Relaxed structures from a DFT study of a free-standing (112) film of 8 cation layers cut from tetragonal (P42/nmc) ZrO2; indexed on a 3.6 × 3.6 × 5.2 Å cell, at +3% biaxial strain, bare

They can include metastable forms, forms that only their symmetry keeps from distorting, and reference structures, such as a clean host or a free molecule. Many lattices were held, and may come from another functional. Learned potentials proposed many of the starting structures, and made any amorphous part.

A bulk crystal (ZrO2), relaxed in r2SCAN+rVV10 with the lattice of the film's plane held:
{"group": "C2/c", "cell": {"a": 5.066, "b": 5.236, "c": 5.232, "beta": 93.37}, "sites": [["O", "8f", 0.2494, 0.4964, 0.5579], ["Zr", "4e", 0, 0.2683, 0.25]]}

A film (32 O and 16 Zr atoms), relaxed in r2SCAN+rVV10:
48
Lattice="5.2362 0 0 0 7.4931 0 0 0 27" pbc="T T F"
O 0.873 2.011 7.006
O 4.35 5.75 7
O 3.517 2.628 7.288
O 1.704 6.374 7.286
Zr 2.362 0.818 7.407
Zr 2.858 4.564 7.404
O 4.003 0.429 8.667
Zr 5.109 2.409 8.75
O 1.219 4.179 8.676
Zr 0.11 6.158 8.744
O 1.34 0.756 9.155
O 3.877 4.509 9.154
O 3.538 2.285 10.443
O 1.68 6.04 10.464
Zr 2.876 0.355 10.677
O 0.821 2.749 10.714
Zr 2.342 4.099 10.667
O 4.404 6.503 10.708
O 3.711 4.189 12.229
O 1.53 0.466 12.26
Zr 4.981 2.589 12.409
Zr 0.249 6.383 12.395
O 4.041 0.759 12.587
O 1.185 4.523 12.589
O 1.022 2.232 14.003
O 4.147 6.037 13.957
Zr 2.694 4.563 14.122
Zr 2.546 0.837 14.223
O 3.696 2.725 14.347
O 1.49 6.519 14.407
O 1.215 4.274 15.626
O 4.122 0.529 15.716
Zr 0.02 2.514 15.91
Zr 5.167 6.235 15.86
O 3.831 4.669 16.018
O 1.522 1.077 16.191
O 3.668 2.525 17.434
O 1.313 6.209 17.522
Zr 2.449 4.437 17.554
Zr 2.808 0.636 17.828
O 0.879 3.087 17.822
O 3.979 6.421 17.824
Zr 4.751 3.023 19.303
Zr 0.188 6.66 19.29
O 1.696 0.448 19.422
O 3.108 4.086 19.363
O 4.326 1.005 19.49
O 0.344 4.831 20

A film (32 O and 16 Zr atoms), relaxed in r2SCAN+rVV10:
48
Lattice="5.2362 0 0 0 7.4931 0 0 0 27.5" pbc="T T F"
O 2.944 5.832 7.001
O 1.679 2.18 7.532
O 4.278 2.729 7.597
O 0.484 6.6 7.644
Zr 2.131 0.158 7.707
Zr 2.774 4.016 7.729
O 3.502 0.048 9.178
Zr 0.171 2.524 9.18
O 1.281 4.286 9.171
Zr 5.077 6.197 9.449
O 3.865 4.461 9.505
O 1.069 0.654 9.574
O 4.132 2.071 10.809
O 1.218 6.063 11.005
Zr 2.67 0.644 11.096
Zr 2.485 4.459 11.155
O 1.46 2.676 11.266
O 3.845 6.368 11.392
O 1.257 0.511 12.672
O 3.843 4.03 12.652
Zr 5.185 2.437 12.786
Zr 0.073 6.343 12.907
O 3.872 0.842 13.048
O 1.271 4.629 13.069
O 1.264 2.348 14.443
O 3.881 6.058 14.426
Zr 2.698 4.332 14.584
Zr 2.567 0.746 14.71
O 3.888 2.676 14.818
O 1.217 6.657 14.84
O 1.237 4.315 16.102
O 4.07 0.512 16.231
Zr 5.104 6.23 16.341
Zr 0.055 2.554 16.399
O 3.848 4.616 16.488
O 1.507 1.119 16.688
O 3.687 2.535 17.919
Zr 2.464 4.487 18.043
O 1.244 6.22 17.991
Zr 2.787 0.665 18.314
O 0.882 3.15 18.317
O 3.896 6.394 18.325
Zr 4.748 3.031 19.787
O 3.099 4.08 19.849
Zr 0.153 6.664 19.766
O 1.656 0.461 19.897
O 4.295 1.009 19.961
O 0.32 4.85 20.499

A film (32 O and 16 Zr atoms), relaxed in r2SCAN+rVV10:
48
Lattice="5.2362 0 0 0 7.4931 0 0 0 26.5" pbc="T T F"
O 1.714 2.211 7.022
O 3.511 5.959 7.022
O 4.294 2.756 7.12
O 0.931 6.499 7.124
Zr 2.379 0.324 7.344
Zr 2.845 4.072 7.344
O 3.914 0.467 8.689
Zr 0.192 2.445 8.719
O 1.312 4.21 8.692
Zr 5.031 6.192 8.724
O 1.326 0.637 9.098
O 3.901 4.382 9.097
O 4.342 2.179 10.477
O 0.888 5.925 10.478
Zr 2.816 0.824 10.685
Zr 2.413 4.569 10.686
O 1.611 2.665 10.828
O 3.621 6.412 10.822
O 1.45 0.386 12.197
O 3.781 4.135 12.197
Zr 5.224 2.635 12.355
Zr 0.006 6.382 12.356
O 4.051 0.846 12.586
O 1.18 4.594 12.588
O 1.429 2.343 13.915
O 3.802 6.09 13.916
Zr 2.607 0.559 14.146
Zr 2.624 4.305 14.147
O 4.064 2.801 14.305
O 1.167 6.55 14.306
O 4.227 0.523 15.679
O 1.002 4.27 15.676
Zr 0.197 2.367 15.816
Zr 5.034 6.112 15.817
O 1.724 1.011 16.023
O 3.507 4.757 16.024
O 3.942 2.553 17.403
O 1.292 6.3 17.402
Zr 2.818 0.739 17.775
O 1.293 2.723 17.809
Zr 2.416 4.486 17.778
O 3.94 6.469 17.81
Zr 4.998 2.866 19.157
Zr 0.237 6.615 19.157
O 1.69 0.432 19.379
O 3.544 4.176 19.382
O 4.343 0.976 19.478
O 0.891 4.723 19.477

A film (32 O and 16 Zr atoms), relaxed in r2SCAN+rVV10:
48
Lattice="5.2362 0 0 0 7.4931 0 0 0 26.9" pbc="T T F"
O 1.123 1.528 7.003
O 4.001 6.009 7.002
O 1.532 6.164 7.238
Zr 2.672 0.378 7.477
O 3.665 2.475 7.518
Zr 2.807 4.415 7.462
O 0.956 3.992 8.293
Zr 0.174 2.131 8.696
Zr 0.138 6.045 8.712
O 4.109 0.281 9.021
O 1.497 0.39 9.2
O 3.613 4.781 9.203
O 4.098 2.434 10.525
O 0.939 5.469 10.548
O 1.504 2.609 10.718
Zr 2.824 0.725 10.864
Zr 2.749 4.295 11.024
O 3.548 6.356 11.386
O 0.931 0.404 11.905
Zr 0.153 2.427 12.327
Zr 0.173 6.073 12.438
O 4.096 4.135 12.617
O 3.582 1.274 12.752
O 1.469 4.34 12.771
O 0.963 1.915 14.149
O 4.086 6.343 14.13
O 1.477 6.548 14.284
Zr 2.79 4.61 14.462
Zr 2.77 0.76 14.574
O 3.546 2.786 14.997
O 0.929 4.328 15.516
Zr 0.128 6.392 15.877
Zr 0.203 2.47 16.036
O 4.118 0.581 16.184
O 1.477 0.756 16.375
O 3.554 5.215 16.353
O 4.111 2.8 17.701
O 0.989 5.903 17.698
O 1.487 2.91 17.879
Zr 2.788 1.062 18.203
Zr 2.752 4.642 18.189
O 3.569 6.692 18.609
O 1.044 0.716 19.383
Zr 0.048 2.814 19.422
Zr 0.184 6.27 19.44
O 4.146 4.52 19.663
O 3.739 1.662 19.898
O 1.379 4.675 19.897
